Relaxed structures from a DFT study of an ordered monolayer of the phosphonic acid C12H27O3P (R-PO(OH)2 → RPO3* + H2, R = dodecyl) on bare Ru(0001)

They can include metastable forms, forms that only their symmetry keeps from distorting, and reference structures, such as a clean host or a free molecule. Many lattices were held, and may come from another functional. Learned potentials proposed many of the starting structures, and made any amorphous part.

A slab (24 C, 50 H, 6 O, 2 P and 28 Ru atoms), relaxed in rev-vdW-DF2 with the first 14 atoms held:
110
Lattice="-9.4395 2.3357 0 0 -4.6713 0 0 0 42" pbc="T T F"
Ru -5.394 -3.114 1
Ru -2.697 -3.114 1
Ru 0 -3.114 1
Ru -6.742 -0.779 1
Ru -4.045 -0.779 1
Ru -1.349 -0.779 1
Ru -8.091 1.557 1
Ru -1.349 -3.893 3.126
Ru -8.091 -1.557 3.126
Ru -5.394 -1.557 3.126
Ru -2.697 -1.557 3.126
Ru 0 -1.557 3.126
Ru -6.742 0.779 3.126
Ru -4.045 0.779 3.126
Ru -5.393 -3.114 5.263
Ru -2.692 -3.112 5.274
Ru -0.001 -3.114 5.274
Ru -6.743 -0.784 5.267
Ru -4.041 -0.784 5.263
Ru -1.346 -0.781 5.279
Ru -8.094 1.555 5.266
Ru -1.352 -3.887 7.337
Ru -8.086 -1.558 7.338
Ru -5.373 -1.569 7.315
Ru -2.712 -1.567 7.334
Ru -6.737 0.784 7.306
Ru -4.045 0.779 7.302
Ru -0.001 -1.556 7.351
O -6.639 0.705 9.316
O -1.448 -3.978 9.372
O -7.967 -1.495 9.375
O -5.39 -1.499 9.352
O -2.693 -1.507 9.377
O -0.116 -1.497 9.392
P -6.678 -0.767 9.829
P -1.406 -0.782 9.874
H -5.329 1.093 11.417
C -6.633 -0.631 11.612
C -1.439 -0.74 11.681
H -0.15 -3.685 11.804
H -4.508 -0.389 11.913
H -2.392 -0.245 11.941
H -7.578 -0.136 11.897
H -1.507 -1.783 12.041
H -6.636 -1.638 12.061
C -5.429 0.202 12.065
H -8.762 1.8 12.111
C -0.26 0.013 12.315
H -4.363 -2.243 13.311
C -5.556 0.636 13.52
H -6.521 1.164 13.655
C -0.437 -4.437 13.824
H -3.457 -3.657 13.858
H -8.656 -0.321 13.895
H -1.398 -3.918 14
C -4.421 -3.127 13.977
H -5.61 -0.252 14.179
H -7.785 -1.796 14.316
H -0.522 -0.742 14.343
C -8.751 -1.273 14.453
H -3.412 -0.861 15.254
C -4.579 -2.677 15.425
H -5.555 -2.167 15.544
H -2.489 -2.268 15.784
C -3.463 -1.755 15.905
C -8.943 -0.95 15.937
H -7.747 0.852 15.889
H -0.473 -2.769 16.077
H -4.629 1.105 16.083
H -6.853 -0.586 16.379
H -9.014 -1.887 16.522
C -7.824 -0.068 16.501
H -2.478 0.498 17.227
C -3.637 -1.327 17.359
H -4.617 -0.824 17.474
H -1.553 -0.912 17.748
H -6.823 -2.537 17.867
C -2.531 -0.405 17.865
H -3.688 -2.226 18.003
C -8.004 0.321 17.97
H -8.976 0.837 18.096
H -5.913 0.713 18.38
C -6.887 1.226 18.497
H -8.067 -0.592 18.593
H -1.539 -2.856 19.219
C -2.722 0.005 19.323
H -3.7 0.514 19.43
H -0.642 -4.276 19.758
C -1.617 -3.759 19.855
H -5.87 -1.235 19.86
H -2.79 -0.902 19.954
C -7.069 1.634 19.96
H -8.038 -2.516 20.077
H -4.981 -2.66 20.397
C -5.953 -2.139 20.495
H -7.142 0.726 20.589
H -0.583 -1.549 21.218
C -1.828 -3.339 21.31
H -2.796 -2.811 21.391
C -0.707 -2.449 21.841
H -9.185 -0.652 21.833
H -4.878 0.047 21.87
H -1.923 0.431 21.942
C -6.158 -1.719 21.951
H -7.115 -1.173 22.037
H -4.071 -1.401 22.509
C -5.025 -0.85 22.495
H -6.27 -2.623 22.579
H -0.897 -2.122 22.875
H -5.23 -0.513 23.523

A slab (24 C, 50 H, 6 O, 2 P and 28 Ru atoms), relaxed in rev-vdW-DF2 with the first 14 atoms held:
110
Lattice="-9.4395 2.3357 0 0 -4.6713 0 0 0 42" pbc="T T F"
Ru -5.394 -3.114 1
Ru -2.697 -3.114 1
Ru 0 -3.114 1
Ru -6.742 -0.779 1
Ru -4.045 -0.779 1
Ru -1.349 -0.779 1
Ru -8.091 1.557 1
Ru -1.349 -3.893 3.126
Ru -8.091 -1.557 3.126
Ru -5.394 -1.557 3.126
Ru -2.697 -1.557 3.126
Ru 0 -1.557 3.126
Ru -6.742 0.779 3.126
Ru -4.045 0.779 3.126
Ru -5.392 -3.11 5.258
Ru -2.69 -3.117 5.271
Ru -0.001 -3.116 5.275
Ru -6.74 -0.778 5.273
Ru -4.044 -0.779 5.277
Ru -1.349 -0.78 5.278
Ru -8.094 1.551 5.265
Ru -8.083 -1.568 7.313
Ru -5.393 -1.561 7.307
Ru -2.703 -1.562 7.332
Ru -9.433 0.773 7.342
Ru -6.726 0.781 7.315
Ru -4.06 0.785 7.317
Ru -1.353 -3.898 7.351
O -7.986 -1.489 9.331
O -4.054 0.733 9.348
O -1.477 -3.956 9.395
O -2.811 -1.47 9.366
O -9.316 0.707 9.375
O -6.741 0.713 9.356
P -8.027 -0.017 9.84
P -2.774 0.007 9.861
H -6.679 -1.835 11.539
C -8.013 -0.125 11.632
C -2.879 -0.023 11.662
H -1.343 -1.542 11.805
H -8.964 -0.621 11.895
H -3.799 -0.601 11.869
H -3.063 -3.66 12.005
H -5.903 -0.333 12.05
H -8.043 0.895 12.053
C -6.822 -0.934 12.163
C -1.684 -0.662 12.379
H -0.835 0.046 12.382
H -5.761 -3.099 13.532
C -7.022 -1.341 13.623
H -7.979 -1.892 13.711
H -2.77 -1.911 13.761
C -2.036 -1.083 13.811
H -0.214 -2.229 14.047
H -4.944 -1.653 14.139
C -5.898 -2.211 14.182
H -7.136 -0.437 14.252
H -2.553 -0.252 14.332
C -0.834 -1.535 14.644
H -0.19 -0.661 14.864
C -6.162 -2.66 15.618
H -4.933 0.229 15.559
H -1.815 -3.135 15.71
H -7.129 1.472 15.66
C -1.223 -2.23 15.95
H -4.1 -3.009 16.172
H -8.751 -0.877 16.19
C -5.065 1.122 16.201
H -6.287 -1.768 16.263
H -1.896 -1.575 16.539
C -0.024 -2.635 16.809
H -8.918 0.609 17.134
H -4.136 -1.109 17.608
C -5.357 0.68 17.635
H -0.946 -4.374 17.7
H -6.327 0.145 17.663
C -0.408 -3.465 18.034
C -4.272 -0.209 18.24
H -3.303 0.327 18.216
H -5.49 -3.095 18.272
H -7.923 -2.092 18.271
H -1.13 -2.897 18.654
C -8.654 -1.542 18.896
H -8.128 -0.635 19.253
H -3.354 -2.418 19.679
H -5.551 -1.174 19.692
H -0.128 -0.979 19.735
C -4.583 -0.636 19.674
C -9.047 -2.405 20.095
C -3.504 -1.515 20.304
H -2.537 -0.975 20.291
H -4.729 0.267 20.298
H -7.128 1.3 20.357
H -0.346 -4.192 20.712
C -7.862 1.859 20.97
H -7.337 -1.904 21.321
H -4.791 -2.491 21.736
C -3.833 -1.941 21.735
H -2.556 -3.711 21.771
H -8.789 0.103 21.823
C -8.263 1.01 22.177
C -2.74 -2.801 22.368
H -1.788 -2.248 22.43
H -4 -1.04 22.354
H -6.332 0.034 22.469
H -8.998 1.571 22.785
C -7.074 0.607 23.05
H -3.01 -3.119 23.388
H -6.562 1.496 23.456
H -7.386 -0.017 23.902

A slab (24 C, 50 H, 6 O, 2 P and 28 Ru atoms), relaxed in rev-vdW-DF2 with the first 14 atoms held:
110
Lattice="-9.4395 2.3357 0 0 -4.6713 0 0 0 42" pbc="T T F"
Ru -5.394 -3.114 1
Ru -2.697 -3.114 1
Ru 0 -3.114 1
Ru -6.742 -0.779 1
Ru -4.045 -0.779 1
Ru -1.349 -0.779 1
Ru -8.091 1.557 1
Ru -1.349 -3.893 3.126
Ru -8.091 -1.557 3.126
Ru -5.394 -1.557 3.126
Ru -2.697 -1.557 3.126
Ru 0 -1.557 3.126
Ru -6.742 0.779 3.126
Ru -4.045 0.779 3.126
Ru -5.391 -3.119 5.261
Ru -2.693 -3.116 5.275
Ru 0 -3.115 5.267
Ru -6.742 -0.778 5.266
Ru -4.04 -0.778 5.271
Ru -1.348 -0.781 5.273
Ru -8.092 1.553 5.271
Ru -1.349 -3.892 7.339
Ru -8.084 -1.55 7.318
Ru -5.391 -1.557 7.302
Ru -2.701 -1.553 7.338
Ru -9.431 0.779 7.345
Ru -6.72 0.768 7.318
Ru -4.061 0.768 7.32
O -7.98 -1.63 9.343
O -1.464 -3.839 9.363
O -2.803 -1.654 9.388
O -9.309 0.845 9.385
O -6.732 0.838 9.352
O -4.047 0.815 9.351
P -8.018 1.567 9.845
P -2.759 -3.138 9.855
C -2.768 -3.242 11.649
H -6.556 -1.359 11.565
C -7.95 1.646 11.639
H -0.673 -2.693 11.777
H -5.808 -2.932 11.857
H -2.764 0.344 11.861
H -3.736 -2.851 12.002
H -8.001 0.616 12.033
H -8.862 2.175 11.97
C -6.68 -2.308 12.12
C -1.602 -2.54 12.354
H -1.781 -1.45 12.356
C -6.712 -2.031 13.622
H -5.314 -0.376 13.561
H -0.969 -4.061 13.745
C -1.428 -3.056 13.787
H -7.609 -1.423 13.856
H -4.573 -1.929 13.977
C -5.472 -1.305 14.146
H -9.116 0.511 14.176
H -6.839 1.689 14.177
H -2.423 -3.203 14.252
C -0.597 -2.151 14.697
H -1.17 -1.227 14.906
C -5.584 -0.963 15.631
H -4.186 0.688 15.618
H -8.945 -1.311 15.814
H -6.484 -0.337 15.788
C -0.22 -2.825 16.016
H -3.462 -0.863 16.074
H -5.76 -1.894 16.209
C -4.368 -0.236 16.203
H -1.116 -3.308 16.451
H -8.247 1.059 16.585
C -9.061 0.466 17.049
H -0.391 -1.132 17.353
H -3.143 -2.891 17.677
C -4.54 0.126 17.678
H -5.452 0.745 17.792
H -7.681 -0.909 17.981
H -2.442 0.242 18.205
C -3.351 -3.798 18.28
H -4.727 -0.796 18.263
C -8.522 -0.256 18.283
H -9.301 -0.936 18.678
H -7.339 1.417 18.991
C -8.062 0.682 19.399
C -3.573 -3.393 19.736
H -2.149 -1.762 19.742
H -4.476 -2.753 19.799
H -8.924 1.278 19.758
H -6.558 -0.643 20.202
H -1.49 -3.298 20.32
H -3.8 0.377 20.339
C -2.39 -2.652 20.357
C -7.423 -0.058 20.572
H -8.14 -0.804 20.968
H -6.268 -3.053 21.31
C -6.962 0.854 21.709
C -2.64 -2.218 21.801
H -3.541 -1.578 21.833
H -1.208 -0.57 21.839
H -7.829 1.412 22.11
H -2.88 -3.11 22.41
H -0.558 -2.114 22.439
C -1.457 -1.475 22.42
H -5.409 -0.457 22.433
C -6.279 0.091 22.843
H -6.967 -0.684 23.227
H -1.668 -1.163 23.454
H -5.114 -2.914 23.637
C -5.822 0.99 23.991
H -6.678 1.515 24.446
H -5.325 0.412 24.785

A slab (12 C, 25 H, 3 O, 1 P and 16 Ru atoms), relaxed in rev-vdW-DF2 with the first 8 atoms held:
57
Lattice="-5.394 0 0 0 -4.6713 0 0 0 42" pbc="T T F"
Ru -2.697 -3.114 1
Ru 0 -3.114 1
Ru -4.045 -0.779 1
Ru -1.349 -0.779 1
Ru -4.045 -3.893 3.126
Ru -1.349 -3.893 3.126
Ru -2.697 -1.557 3.126
Ru 0 -1.557 3.126
Ru -5.393 -3.124 5.267
Ru -2.699 -3.12 5.266
Ru -4.047 -0.777 5.267
Ru -1.346 -0.779 5.264
Ru -4.035 -3.899 7.338
Ru -1.361 -3.901 7.324
Ru -2.697 -1.558 7.304
Ru 0 -1.554 7.316
O -0.013 -1.631 9.348
O -4.102 -3.815 9.402
O -1.305 -3.825 9.364
P -0.014 -3.108 9.857
H -1.756 -1.602 11.351
C -0.106 -2.989 11.648
H -2.234 -3.166 12.017
H -4.66 -2.342 11.953
H -5.333 -3.986 12.092
C -1.457 -2.383 12.075
H -3.193 -0.584 13.107
C -1.419 -1.763 13.471
H -0.679 -0.94 13.481
C -2.78 -1.226 13.913
H -3.488 -2.071 14.024
H -1.054 -2.503 14.21
H -4.583 -4.029 14.869
H -2.063 -4.23 15.087
C -2.735 -0.427 15.215
C -4.108 -4.615 15.681
H -4.769 -0.817 15.848
H -2.275 -1.045 16.012
H -0.537 -2.734 16.642
H -3.413 -2.881 16.772
C -4.053 -3.766 16.95
C -0.032 -3.309 17.444
H -0.671 -4.194 17.626
H -3.55 -4.342 17.752
H -1.843 -1.417 18.437
H -4.723 -1.571 18.525
C -5.358 -2.459 18.712
C -1.332 -2.008 19.223
H -1.972 -2.896 19.394
H -4.843 -3.032 19.507
H -0.621 -0.296 20.336
H -3.16 -0.14 20.26
C -1.258 -1.183 20.509
C -2.631 -0.743 21.017
H -3.268 -1.615 21.244
H -0.746 -1.776 21.29
H -2.551 -0.136 21.932

A slab (12 C, 25 H, 3 O, 1 P and 16 Ru atoms), relaxed in rev-vdW-DF2 with the first 8 atoms held:
57
Lattice="2.697 4.6713 0 -2.697 4.6713 0 0 0 42" pbc="T T F"
Ru 0 1.557 1
Ru -1.348 3.893 1
Ru 1.348 3.893 1
Ru 0 6.228 1
Ru 0 3.114 3.126
Ru -1.349 5.45 3.126
Ru 1.348 5.45 3.126
Ru 0 7.786 3.126
Ru 0.005 1.562 5.271
Ru -1.35 3.894 5.276
Ru 1.352 3.886 5.272
Ru -0.006 6.231 5.274
Ru 0.017 3.122 7.32
Ru 1.35 5.45 7.298
Ru -1.363 5.462 7.329
Ru -0.001 7.769 7.336
O -0.012 3.247 9.35
O -1.448 5.37 9.376
O 0.129 7.741 9.398
P -1.336 3.895 9.859
H 0.703 4.909 11.395
C -1.199 3.887 11.652
H -0.927 2.85 11.917
H -2.185 4.093 12.101
C -0.119 4.872 12.136
H -0.543 5.892 12.167
H -0.476 1.039 13.257
H 0.948 3.482 13.386
C 0.461 4.472 13.493
C 1.474 5.476 14.042
H -0.354 4.328 14.228
H 0.965 6.434 14.265
H -1.474 6.277 15.048
H 0.033 8.703 15.042
C 2.205 4.977 15.287
C 0.515 1.311 15.847
H -0.014 2.241 16.136
H 1.469 4.715 16.071
H -0.861 4.525 16.745
H 0.302 6.77 16.825
C -1.398 5.447 17.045
C -0.4 6.451 17.619
H -2.105 5.135 17.838
H -0.939 7.369 17.928
H 0.936 4.993 18.497
H -0.606 2.559 18.621
C 0.389 5.904 18.809
C 1.375 6.91 19.402
H -0.317 5.575 19.596
H 0.828 7.826 19.703
H -0.003 0.783 20.305
H 1.162 3.04 20.436
C -0.55 1.697 20.606
C 0.428 2.715 21.192
H 1.429 6.049 21.384
H -0.102 3.616 21.542
H 0.987 2.301 22.046

A slab (12 C, 25 H, 3 O, 1 P and 16 Ru atoms), relaxed in rev-vdW-DF2 with the first 8 atoms held:
57
Lattice="-5.394 0 0 0 -4.6713 0 0 0 42" pbc="T T F"
Ru -2.697 -3.114 1
Ru 0 -3.114 1
Ru -4.045 -0.779 1
Ru -1.349 -0.779 1
Ru -4.045 -3.893 3.126
Ru -1.349 -3.893 3.126
Ru -2.697 -1.557 3.126
Ru 0 -1.557 3.126
Ru -2.695 -3.116 5.272
Ru -0.001 -3.117 5.27
Ru -4.045 -0.79 5.262
Ru -1.35 -0.778 5.262
Ru -4.045 -3.907 7.312
Ru -1.348 -3.9 7.309
Ru -2.689 -1.56 7.333
Ru -0.009 -1.56 7.321
O -4.052 -3.827 9.342
O -5.35 -1.635 9.362
O -2.756 -1.641 9.395
P -4.058 -2.351 9.853
H -0.19 -4.081 11.42
C -4.147 -2.47 11.647
H -0.905 -2.535 11.884
H -3.252 -3.036 11.962
C -0.041 -3.198 12.071
H -4.076 -1.458 12.084
H -1.433 -0.587 13.222
C -0.017 -3.653 13.53
H -4.528 -4.303 13.691
H -2.159 -3.759 13.816
C -1.278 -4.42 13.931
H -5.274 -2.782 14.2
H -2.662 -1.889 15.039
C -1.239 -0.289 15.359
H -0.359 -0.95 15.476
H -3.38 -0.393 15.647
C -2.501 -1.057 15.753
H -1.084 -4.122 16.067
H -3.884 -3.209 16.867
C -2.456 -1.61 17.177
H -1.577 -2.275 17.283
H -4.596 -1.709 17.474
C -3.718 -2.375 17.577
H -2.292 -0.776 17.888
H -5.102 -4.517 18.718
C -3.664 -2.923 19.003
H -2.789 -3.593 19.104
H -0.409 -3.009 19.316
C -4.927 -3.678 19.419
H -3.489 -2.088 19.709
H -0.975 -1.108 20.557
C -4.871 -4.219 20.849
H -4.002 -0.223 20.947
H -1.62 -4.276 21.255
C -0.753 -0.285 21.257
H -4.686 -3.381 21.548
H -0.67 -0.717 22.267

A slab (12 C, 25 H, 3 O, 1 P and 20 Ru atoms), relaxed in rev-vdW-DF2 with the first 10 atoms held:
61
Lattice="-6.7425 -2.3357 0 0 -4.6713 0 0 0 42" pbc="T T F"
Ru -4.045 -5.45 1
Ru -5.394 -3.114 1
Ru -2.697 -3.114 1
Ru 0 -3.114 1
Ru -1.349 -0.779 1
Ru -5.394 -6.228 3.126
Ru -4.045 -3.893 3.126
Ru -1.349 -3.893 3.126
Ru -2.697 -1.557 3.126
Ru 0 -1.557 3.126
Ru -4.043 -5.459 5.277
Ru -5.391 -3.117 5.271
Ru -2.696 -3.116 5.273
Ru -0.001 -3.117 5.274
Ru -1.346 -0.781 5.275
Ru -5.42 -6.243 7.346
Ru -4.046 -3.892 7.332
Ru -1.329 -3.89 7.314
Ru -0.018 -1.556 7.313
Ru -2.669 -1.569 7.355
O -5.359 -6.161 9.4
O -4.06 -3.971 9.368
O -2.748 -1.479 9.423
P -4.06 -5.444 9.882
H -2.863 -3.588 11.644
C -4.132 -5.355 11.674
H -1.254 -0.851 11.759
H -5.147 -4.969 11.878
H -4.093 -1.709 12.078
C -3.066 -4.448 12.309
C -1.752 -5.139 12.671
H -0.518 -3.362 12.755
H -3.494 -4.031 13.238
H -5.707 -2.937 13.231
H -1.97 -1.348 13.307
C -0.826 -4.186 13.429
C -6.332 -2.508 14.038
H -1.403 -3.708 14.246
H -5.206 -5.34 14.263
H -6.646 -3.362 14.669
H -3.632 -2.603 14.69
C -5.5 -6.209 14.88
C -4.253 -2.168 15.496
H -3.059 -5.038 15.641
H -6.139 -5.801 15.686
H -4.551 -3.018 16.14
H -1.582 -2.365 16.105
C -3.386 -1.196 16.298
C -2.161 -1.873 16.912
H -0.906 -4.783 17.006
H -3.989 -5.4 17.101
H -6.204 -4.459 17.435
H -2.494 -2.688 17.584
C -1.237 -0.926 17.678
C -0.012 -1.633 18.259
H -5.45 -2.222 18.366
H -1.804 -5.107 18.494
H -0.346 -2.449 18.926
C -5.809 -3.037 19.016
H -4.927 -3.578 19.395
H -6.314 -2.574 19.879

A slab (12 C, 25 H, 3 O, 1 P and 20 Ru atoms), relaxed in rev-vdW-DF2 with the first 10 atoms held:
61
Lattice="-6.7425 -2.3357 0 0 -4.6713 0 0 0 42" pbc="T T F"
Ru -4.045 -5.45 1
Ru -5.394 -3.114 1
Ru -2.697 -3.114 1
Ru 0 -3.114 1
Ru -1.349 -0.779 1
Ru -5.394 -6.228 3.126
Ru -4.045 -3.893 3.126
Ru -1.349 -3.893 3.126
Ru -2.697 -1.557 3.126
Ru 0 -1.557 3.126
Ru -4.039 -5.449 5.268
Ru -5.392 -3.12 5.277
Ru -2.699 -3.113 5.271
Ru 0.001 -3.123 5.276
Ru -1.346 -0.784 5.279
Ru -5.369 -6.234 7.34
Ru -6.74 -3.907 7.332
Ru -4.026 -3.898 7.314
Ru -2.712 -1.561 7.315
Ru -1.37 -3.9 7.351
O -5.427 -6.303 9.395
O -1.294 -3.979 9.418
O -6.722 -3.821 9.366
P -6.725 -2.349 9.88
H -1.197 -1.859 11.629
C -6.655 -2.439 11.672
H -2.79 -4.583 11.771
H -5.642 -2.83 11.877
H -6.691 -6.086 12.079
C -0.985 -1.008 12.302
C -2.292 -4.98 12.677
H -3.54 -2.076 12.742
H -5.079 -4.834 13.248
H -0.557 -1.44 13.224
H -2.065 -4.11 13.323
C -3.224 -1.265 13.425
C -4.453 -5.277 14.048
H -2.648 -1.759 14.234
H -5.58 -2.446 14.26
H -4.131 -4.433 14.688
H -0.411 -2.846 14.704
C -5.287 -6.253 14.883
C -6.533 -5.627 15.505
H -0.994 -0.416 15.629
H -4.647 -1.995 15.687
H -2.452 -3.083 16.136
H -6.234 -4.785 16.159
C -0.657 -4.271 16.297
C -1.874 -3.597 16.93
H -3.15 -5.345 16.991
H -0.052 -0.085 17.088
H -4.563 -3.32 17.475
H -1.532 -2.799 17.617
C -2.804 -4.55 17.68
C -4.017 -3.84 18.284
H -5.346 -5.57 18.354
H -2.24 -5.067 18.481
C -4.974 -4.775 19.021
H -3.668 -3.047 18.97
H -5.848 -4.231 19.414
H -4.475 -5.266 19.873

A slab (12 C, 25 H, 3 O, 1 P and 20 Ru atoms), relaxed in rev-vdW-DF2 with the first 10 atoms held:
61
Lattice="-6.7425 -2.3357 0 0 -4.6713 0 0 0 42" pbc="T T F"
Ru -4.045 -5.45 1
Ru -5.394 -3.114 1
Ru -2.697 -3.114 1
Ru 0 -3.114 1
Ru -1.349 -0.779 1
Ru -5.394 -6.228 3.126
Ru -4.045 -3.893 3.126
Ru -1.349 -3.893 3.126
Ru -2.697 -1.557 3.126
Ru 0 -1.557 3.126
Ru -6.737 -5.453 5.272
Ru -4.044 -5.451 5.276
Ru -5.391 -3.118 5.278
Ru -2.698 -3.125 5.277
Ru -1.348 -0.784 5.268
Ru -5.41 -6.226 7.316
Ru -6.72 -3.893 7.312
Ru -1.32 -3.909 7.337
Ru -2.695 -1.557 7.328
Ru -4.071 -3.905 7.37
O -1.369 -3.825 9.382
O -2.672 -1.633 9.357
O -3.973 -3.813 9.457
P -2.659 -3.101 9.885
H -1.109 -1.308 11.35
H -0.311 -2.858 11.594
C -2.474 -2.958 11.674
C -1.145 -2.231 11.957
H -2.502 -3.965 12.126
H -3.34 -2.389 12.058
H -6.362 -2.536 12.956
H -5.506 -4.061 13.199
C -0.911 -1.868 13.422
C -6.337 -3.442 13.594
H -1.75 -1.249 13.797
H -0.901 -2.783 14.048
H -4.741 -6.043 14.52
H -3.882 -2.897 14.781
C -6.028 -3.035 15.034
C -4.71 -2.271 15.17
H -0.112 -0.075 15.426
H -5.997 -3.938 15.676
H -3.106 -4.856 16.089
H -2.25 -1.708 16.359
C -4.396 -1.846 16.604
C -3.079 -1.081 16.741
H -5.225 -5.892 16.989
H -4.368 -2.743 17.253
H -1.458 -3.684 17.649
H -0.621 -0.54 17.946
C -2.77 -5.324 18.176
C -1.446 -4.571 18.314
H -3.595 -4.691 18.558
H -2.75 -1.549 18.828
H -6.524 -4.84 19.2
H -5.709 -6.375 19.575
C -1.141 -4.124 19.744
C -6.549 -5.722 19.864
H -1.961 -3.476 20.104
H -1.137 -5.008 20.408
H -6.365 -5.373 20.892
